Relaxed structures from a DFT study of Zr on W's site at the 1/2⟨111⟩ edge dislocation in W (Im-3m)

They can include metastable forms and reference structures, such as a clean host or a free molecule. Learned potentials proposed many of the starting structures, and made any amorphous part.

The defect in the dipole's cell (W608Zr), relaxed in PBEsol with the first 430 atoms held:
609
Lattice="39.8148 0 0 0.4843 31.2347 -2.5757 0 0 7.7272" pbc="T T T"
W 19.298 15.622 -1.289
W 0.711 15.689 -1.291
W 3.355 15.82 -1.294
W 16.659 15.759 -1.286
W 6.01 15.929 -1.294
W 14.012 15.882 -1.284
W 8.679 15.984 -1.291
W 11.351 15.967 -1.287
W 0.592 20.234 -1.29
W 3.272 20.339 -1.292
W 16.762 20.297 -1.286
W 5.967 20.417 -1.292
W 11.377 20.444 -1.288
W 14.076 20.389 -1.286
W 8.672 20.455 -1.29
W 0.388 24.712 -1.285
W 3.152 24.807 -1.289
W 16.925 24.777 -1.291
W 5.909 24.88 -1.291
W 8.663 24.918 -1.29
W 11.415 24.911 -1.289
W 14.168 24.861 -1.289
W 40.011 29.091 -1.287
W 3.028 29.21 -1.289
W 17.08 29.177 -1.29
W 5.849 29.31 -1.29
W 14.257 29.289 -1.29
W 8.653 29.368 -1.291
W 11.45 29.361 -1.29
W 5.374 9.097 -0.057
W 7.901 9.272 -0.063
W 0.574 0.068 -0.001
W 17.627 0.074 -0.002
W 3.426 0.197 -0.001
W 14.772 0.211 -0.003
W 6.273 0.311 -0.003
W 11.928 0.324 0
W 9.102 0.365 -0.002
W 26.237 4.12 -0.001
W 29.012 4.095 0
W 31.789 4.123 0.001
W 23.455 4.192 0
W 34.573 4.195 0
W 20.657 4.295 0.002
W 37.372 4.295 -0.003
W 0.37 4.408 -0.006
W 17.84 4.415 0.005
W 3.21 4.536 -0.01
W 14.991 4.553 0.006
W 6.105 4.687 -0.01
W 12.079 4.715 -0.001
W 9.093 4.819 0
W 23.569 8.638 -0.002
W 26.292 8.576 -0.002
W 29.019 8.553 -0.001
W 31.748 8.574 0.001
W 34.474 8.634 0.002
W 20.855 8.729 0.001
W 37.193 8.722 -0.002
W 18.154 8.838 0.008
W 39.901 8.827 -0.008
W 2.76 8.949 -0.023
W 15.489 8.968 0.026
W 10.375 9.293 0.041
W 29.024 13.022 -0.001
W 31.713 13.048 0.002
W 23.664 13.137 -0.005
W 26.338 13.055 -0.004
W 34.39 13.124 0.003
W 37.052 13.234 0.002
W 21.007 13.252 -0.003
W 18.364 13.384 -0.001
W 39.701 13.363 0
W 2.523 13.502 -0.004
W 15.731 13.528 0.002
W 5.157 13.643 -0.005
W 7.801 13.742 -0.004
W 13.098 13.666 0.002
W 10.452 13.753 0
W 18.472 17.949 0.001
W 39.592 17.923 -0.003
W 2.43 18.047 -0.005
W 5.097 18.148 -0.005
W 15.82 18.071 0.002
W 7.779 18.21 -0.003
W 10.468 18.217 0
W 13.151 18.166 0.002
W 39.41 22.452 0.003
W 2.308 22.552 -0.002
W 5.031 22.632 -0.004
W 15.933 22.578 -0.001
W 7.758 22.681 -0.003
W 10.486 22.687 -0.001
W 13.212 22.651 0
W 39.164 26.873 0.003
W 2.158 26.983 0
W 16.072 27.02 -0.002
W 4.952 27.076 -0.002
W 7.733 27.134 -0.003
W 10.508 27.145 -0.002
W 13.285 27.104 -0.001
W 38.972 31.217 -0.001
W 12.895 9.13 0.063
W 7.845 6.914 1.249
W 36.509 2.071 1.286
W 19.623 2.152 1.289
W 39.346 2.193 1.285
W 2.385 2.325 1.284
W 16.77 2.29 1.288
W 13.895 2.44 1.286
W 5.261 2.468 1.286
W 8.141 2.579 1.282
W 11.014 2.568 1.288
W 28.098 6.325 1.287
W 30.85 6.332 1.288
W 22.591 6.436 1.289
W 25.346 6.362 1.287
W 33.605 6.383 1.288
W 19.829 6.534 1.292
W 36.365 6.465 1.286
W 17.058 6.646 1.3
W 39.13 6.564 1.281
W 2.091 6.674 1.271
W 4.908 6.789 1.259
W 14.248 6.765 1.31
W 11.331 6.902 1.325
W 25.418 10.831 1.284
W 28.12 10.79 1.286
W 30.826 10.796 1.288
W 33.528 10.847 1.29
W 22.728 10.913 1.284
W 36.219 10.936 1.29
W 20.054 11.022 1.287
W 38.894 11.047 1.287
W 17.401 11.149 1.293
W 1.731 11.175 1.279
W 4.355 11.326 1.27
W 14.775 11.3 1.302
W 6.958 11.479 1.267
W 9.565 11.543 1.288
W 12.173 11.461 1.306
W 36.124 15.464 1.291
W 20.178 15.576 1.285
W 38.766 15.598 1.287
W 1.592 15.734 1.284
W 17.539 15.714 1.289
W 14.896 15.844 1.292
W 4.239 15.86 1.281
W 12.24 15.945 1.29
W 6.899 15.955 1.283
W 9.57 15.986 1.287
W 1.483 20.271 1.284
W 17.653 20.261 1.288
W 4.169 20.369 1.283
W 6.868 20.435 1.285
W 12.278 20.431 1.289
W 14.973 20.361 1.29
W 9.574 20.457 1.287
W 1.309 24.746 1.289
W 4.072 24.835 1.286
W 15.086 24.836 1.286
W 6.828 24.898 1.285
W 9.58 24.921 1.286
W 12.332 24.899 1.287
W 1.141 29.131 1.288
W 18.025 29.135 1.285
W 3.97 29.246 1.286
W 6.786 29.336 1.285
W 12.383 29.343 1.285
W 15.196 29.255 1.286
W 9.586 29.374 1.285
W 3.644 8.994 2.544
W 6.228 9.16 2.504
W 8.746 9.3 2.54
W 18.579 0.028 2.575
W 1.525 0.112 2.575
W 4.377 0.238 2.574
W 15.724 0.166 2.573
W 7.218 0.338 2.571
W 12.874 0.291 2.574
W 10.042 0.362 2.574
W 27.163 4.106 2.575
W 29.937 4.099 2.576
W 32.716 4.143 2.576
W 24.384 4.164 2.575
W 35.505 4.226 2.575
W 21.591 4.258 2.577
W 38.308 4.331 2.572
W 1.313 4.449 2.568
W 18.781 4.373 2.579
W 15.946 4.505 2.583
W 4.167 4.583 2.566
W 7.089 4.737 2.574
W 13.058 4.661 2.581
W 10.076 4.81 2.566
W 24.476 8.614 2.573
W 27.2 8.563 2.574
W 29.928 8.555 2.576
W 32.656 8.59 2.577
W 21.758 8.696 2.575
W 35.381 8.661 2.577
W 19.052 8.8 2.581
W 38.098 8.755 2.572
W 0.982 8.865 2.564
W 16.375 8.921 2.593
W 13.754 9.07 2.625
W 11.222 9.255 2.642
W 27.232 13.038 2.573
W 29.921 13.024 2.576
W 24.554 13.105 2.571
W 32.607 13.068 2.578
W 21.891 13.211 2.572
W 35.28 13.158 2.579
W 19.244 13.339 2.574
W 37.936 13.276 2.577
W 0.766 13.408 2.574
W 16.608 13.479 2.577
W 3.401 13.55 2.571
W 13.976 13.623 2.578
W 6.037 13.683 2.571
W 11.336 13.732 2.577
W 8.685 13.758 2.573
W 37.831 17.834 2.575
W 19.353 17.905 2.576
W 0.66 17.966 2.572
W 16.705 18.033 2.577
W 3.317 18.084 2.57
W 14.043 18.138 2.578
W 5.99 18.174 2.571
W 8.675 18.219 2.573
W 11.364 18.205 2.576
W 0.498 22.487 2.577
W 16.838 22.548 2.574
W 3.215 22.581 2.572
W 14.12 22.63 2.576
W 5.939 22.653 2.572
W 8.667 22.688 2.573
W 11.395 22.68 2.575
W 40.102 26.911 2.577
W 3.09 27.016 2.574
W 17.005 26.986 2.572
W 5.88 27.1 2.573
W 8.658 27.144 2.573
W 11.433 27.137 2.574
W 14.212 27.08 2.574
W 37.07 31.13 2.574
W 20.015 31.216 2.575
W 3.022 6.712 3.841
W 5.87 6.835 3.829
W 5.223 11.382 3.842
W 7.826 11.514 3.846
W 34.625 1.996 3.863
W 20.57 2.109 3.864
W 37.454 2.111 3.861
W 0.48 2.236 3.86
W 17.724 2.243 3.864
W 3.342 2.372 3.86
W 14.856 2.39 3.862
W 6.223 2.512 3.862
W 11.973 2.532 3.86
W 9.099 2.584 3.859
W 26.263 6.345 3.862
W 29.015 6.322 3.863
W 31.768 6.345 3.864
W 23.51 6.408 3.863
W 34.524 6.407 3.863
W 20.75 6.499 3.866
W 37.286 6.497 3.86
W 0.238 6.599 3.854
W 17.984 6.607 3.872
W 15.193 6.724 3.884
W 8.96 6.919 3.85
W 12.319 6.864 3.899
W 26.318 10.813 3.861
W 29.022 10.786 3.862
W 31.728 10.808 3.864
W 23.624 10.882 3.859
W 34.427 10.874 3.866
W 20.943 10.983 3.861
W 37.113 10.971 3.865
W 18.283 11.105 3.866
W 39.78 11.088 3.86
W 2.609 11.222 3.852
W 15.648 11.246 3.874
W 13.041 11.413 3.883
W 10.437 11.53 3.874
W 21.058 15.53 3.86
W 37.005 15.508 3.865
W 39.646 15.643 3.862
W 18.419 15.668 3.863
W 2.473 15.778 3.858
W 15.778 15.802 3.867
W 5.124 15.897 3.857
W 13.127 15.916 3.867
W 7.788 15.974 3.86
W 10.46 15.981 3.864
W 39.518 20.195 3.863
W 2.377 20.306 3.859
W 15.868 20.331 3.865
W 5.068 20.395 3.859
W 7.77 20.447 3.861
W 13.178 20.412 3.865
W 10.476 20.453 3.863
W 2.231 24.778 3.863
W 16.005 24.808 3.861
W 4.99 24.859 3.861
W 7.746 24.911 3.861
W 10.498 24.919 3.862
W 13.25 24.882 3.862
W 39.063 29.049 3.864
W 2.086 29.171 3.863
W 16.137 29.217 3.861
W 4.91 29.28 3.861
W 13.319 29.319 3.861
W 7.72 29.356 3.861
W 10.518 29.371 3.861
W 16.676 0.12 5.149
W 5.325 0.277 5.149
W 13.822 0.253 5.149
W 8.161 0.356 5.148
W 36.438 4.259 5.149
W 39.246 4.369 5.146
W 2.259 4.491 5.142
W 5.133 4.634 5.141
W 11.078 4.768 5.137
W 25.384 8.593 5.149
W 39.001 8.79 5.146
W 1.873 8.905 5.135
W 4.513 9.043 5.108
W 7.064 9.223 5.073
W 28.128 13.027 5.149
W 25.445 13.078 5.147
W 22.777 13.173 5.147
W 20.125 13.295 5.148
W 1.645 13.455 5.149
W 4.278 13.598 5.146
W 6.918 13.717 5.147
W 38.711 17.879 5.149
W 1.544 18.008 5.147
W 4.206 18.118 5.146
W 6.884 18.195 5.147
W 4.122 22.608 5.147
W 6.848 22.669 5.148
W 6.806 27.119 5.148
W 9.583 27.148 5.149
W 15.141 27.052 5.149
W 39.438 0.025 5.15
W 2.475 0.155 5.151
W 10.984 0.347 5.151
W 25.311 4.14 5.151
W 28.088 4.098 5.151
W 30.863 4.108 5.152
W 22.524 4.224 5.152
W 33.644 4.167 5.151
W 19.72 4.334 5.154
W 16.896 4.459 5.158
W 14.028 4.606 5.156
W 8.095 4.783 5.159
W 28.11 8.556 5.15
W 30.838 8.562 5.152
W 33.565 8.611 5.153
W 22.663 8.666 5.15
W 36.287 8.69 5.151
W 19.952 8.763 5.154
W 17.263 8.878 5.163
W 14.616 9.017 5.187
W 12.057 9.2 5.225
W 9.556 9.3 5.156
W 30.817 13.033 5.152
W 33.499 13.094 5.154
W 36.167 13.195 5.154
W 38.819 13.319 5.152
W 17.486 13.431 5.151
W 14.854 13.577 5.154
W 12.218 13.703 5.154
W 9.568 13.762 5.15
W 17.589 17.992 5.153
W 14.932 18.106 5.154
W 9.572 18.221 5.15
W 12.259 18.189 5.153
W 1.403 22.52 5.151
W 15.027 22.606 5.151
W 9.577 22.69 5.15
W 12.304 22.668 5.151
W 1.223 26.947 5.152
W 4.022 27.047 5.15
W 12.358 27.123 5.15
W 38.021 31.173 5.15
W 35.567 2.032 6.438
W 21.515 2.067 6.44
W 18.675 2.197 6.44
W 38.399 2.151 6.436
W 1.431 2.28 6.436
W 15.814 2.339 6.439
W 4.301 2.42 6.437
W 12.933 2.49 6.436
W 7.182 2.55 6.436
W 10.057 2.582 6.439
W 27.181 6.332 6.438
W 29.933 6.325 6.439
W 24.428 6.383 6.439
W 32.686 6.362 6.44
W 35.444 6.435 6.438
W 21.671 6.467 6.441
W 38.208 6.53 6.435
W 1.163 6.636 6.426
W 18.907 6.569 6.446
W 3.961 6.749 6.413
W 6.849 6.882 6.393
W 27.219 10.799 6.437
W 29.924 10.788 6.439
W 32.629 10.825 6.441
W 21.835 10.947 6.436
W 24.52 10.855 6.435
W 35.324 10.903 6.442
W 38.005 11.008 6.439
W 0.849 11.131 6.433
W 19.167 11.063 6.44
W 16.523 11.196 6.447
W 3.483 11.273 6.424
W 6.089 11.435 6.417
W 8.694 11.537 6.429
W 35.241 15.422 6.443
W 21.938 15.485 6.435
W 37.886 15.553 6.44
W 16.128 6.685 6.456
W 13.293 6.811 6.466
W 10.273 6.922 6.451
W 13.906 11.357 6.457
W 11.304 11.501 6.455
W 27.273 19.708 -1.302
W 29.9 19.686 -1.277
W 32.498 19.82 -1.267
W 24.677 19.876 -1.309
W 22.066 20.044 -1.298
W 35.107 19.976 -1.276
W 37.744 20.112 -1.285
W 19.426 20.181 -1.29
Zr 28.513 24.265 -1.291
W 25.282 24.424 -1.321
W 34.653 24.497 -1.263
W 22.467 24.558 -1.306
W 37.439 24.605 -1.278
W 19.686 24.675 -1.296
W 28.549 28.666 -1.287
W 31.436 28.71 -1.28
W 25.663 28.751 -1.293
W 34.311 28.836 -1.284
W 22.784 28.903 -1.291
W 19.921 29.047 -1.291
W 37.171 28.966 -1.285
W 31.817 24.38 -1.245
W 26.512 22.024 -0.067
W 26.373 17.526 -0.003
W 29.027 17.468 0
W 31.68 17.525 0.002
W 34.317 17.649 0.003
W 23.736 17.66 -0.005
W 21.107 17.81 -0.002
W 36.95 17.789 0
W 28.993 21.854 0.038
W 23.963 22.219 -0.036
W 34.065 22.206 0.036
W 36.718 22.337 0.013
W 21.326 22.365 -0.014
W 18.642 22.481 -0.004
W 27.518 26.507 0.033
W 30.557 26.477 0.007
W 24.567 26.633 -0.009
W 33.498 26.631 0.015
W 21.7 26.784 -0.009
W 36.348 26.756 0.009
W 18.875 26.911 -0.004
W 27.614 30.892 -0.001
W 30.439 30.89 0.003
W 24.777 30.986 0.001
W 33.278 30.976 0
W 21.921 31.123 0
W 36.125 31.092 -0.001
W 31.491 22.05 0.066
W 25.277 1.923 1.288
W 28.077 1.872 1.288
W 30.876 1.891 1.288
W 22.459 2.025 1.288
W 33.686 1.966 1.289
W 25.467 15.321 1.282
W 28.136 15.255 1.285
W 30.81 15.268 1.29
W 33.474 15.347 1.292
W 22.816 15.438 1.282
W 28.15 19.686 1.283
W 30.769 19.721 1.307
W 25.543 19.815 1.267
W 33.364 19.875 1.305
W 22.939 19.991 1.275
W 35.984 20.023 1.297
W 20.309 20.138 1.283
W 38.629 20.154 1.289
W 26.265 24.376 1.253
W 32.768 24.423 1.321
W 23.397 24.517 1.27
W 35.587 24.531 1.306
W 20.61 24.637 1.277
W 38.361 24.641 1.296
W 17.845 24.745 1.284
W 26.63 28.699 1.284
W 29.515 28.66 1.297
W 32.392 28.748 1.292
W 23.742 28.852 1.285
W 35.269 28.881 1.292
W 20.872 29.001 1.285
W 38.12 29.008 1.29
W 29.813 24.297 1.379
W 27.353 21.963 2.507
W 24.827 22.163 2.528
W 27.256 17.495 2.574
W 29.912 17.476 2.576
W 24.612 17.608 2.57
W 32.561 17.561 2.58
W 35.194 17.697 2.578
W 21.984 17.762 2.573
W 29.83 21.93 2.633
W 32.348 22.103 2.633
W 22.213 22.32 2.558
W 34.947 22.252 2.6
W 19.541 22.444 2.569
W 37.612 22.375 2.585
W 28.544 26.416 2.577
W 31.559 26.534 2.583
W 25.533 26.579 2.571
W 22.649 26.739 2.567
W 34.452 26.673 2.588
W 37.291 26.795 2.583
W 19.814 26.871 2.57
W 28.556 30.877 2.576
W 31.385 30.917 2.577
W 25.722 30.953 2.575
W 34.226 31.011 2.576
W 22.873 31.076 2.576
W 26.404 19.757 3.842
W 23.811 19.937 3.848
W 27.255 24.314 3.779
W 24.339 24.476 3.839
W 26.212 1.9 3.864
W 29.009 1.871 3.864
W 31.81 1.91 3.865
W 23.399 1.989 3.863
W 26.355 15.292 3.859
W 29.027 15.25 3.863
W 31.7 15.287 3.867
W 23.698 15.395 3.857
W 34.358 15.384 3.868
W 29.023 19.679 3.865
W 31.632 19.768 3.884
W 34.235 19.925 3.878
W 21.188 20.092 3.856
W 36.863 20.068 3.87
W 18.54 20.222 3.863
W 30.82 24.346 3.908
W 33.717 24.46 3.888
W 21.534 24.597 3.851
W 36.514 24.568 3.878
W 18.766 24.711 3.857
W 39.283 24.676 3.868
W 27.584 28.674 3.857
W 30.47 28.669 3.87
W 24.705 28.8 3.861
W 33.354 28.792 3.868
W 36.221 28.923 3.867
W 21.824 28.954 3.86
W 18.972 29.091 3.861
W 28.141 17.475 5.15
W 25.491 17.564 5.147
W 22.859 17.711 5.147
W 28.195 21.86 5.095
W 25.692 22.108 5.092
W 23.1 22.271 5.123
W 20.436 22.406 5.142
W 17.74 22.515 5.148
W 26.53 26.51 5.147
W 29.567 26.491 5.121
W 23.601 26.692 5.14
W 20.755 26.828 5.145
W 17.939 26.95 5.148
W 26.67 30.915 5.149
W 30.796 17.497 5.152
W 33.439 17.604 5.155
W 36.072 17.743 5.153
W 20.229 17.858 5.151
W 30.67 21.985 5.219
W 33.208 22.157 5.197
W 35.831 22.296 5.17
W 38.51 22.413 5.158
W 32.529 26.579 5.165
W 35.403 26.714 5.163
W 38.23 26.834 5.156
W 29.497 30.88 5.154
W 32.328 30.94 5.152
W 23.824 31.031 5.152
W 35.175 31.052 5.151
W 20.969 31.169 5.152
W 27.146 1.882 6.44
W 29.942 1.878 6.44
W 32.749 1.937 6.44
W 24.34 1.953 6.439
W 27.244 15.27 6.436
W 29.919 15.255 6.44
W 32.587 15.315 6.444
W 24.582 15.357 6.433
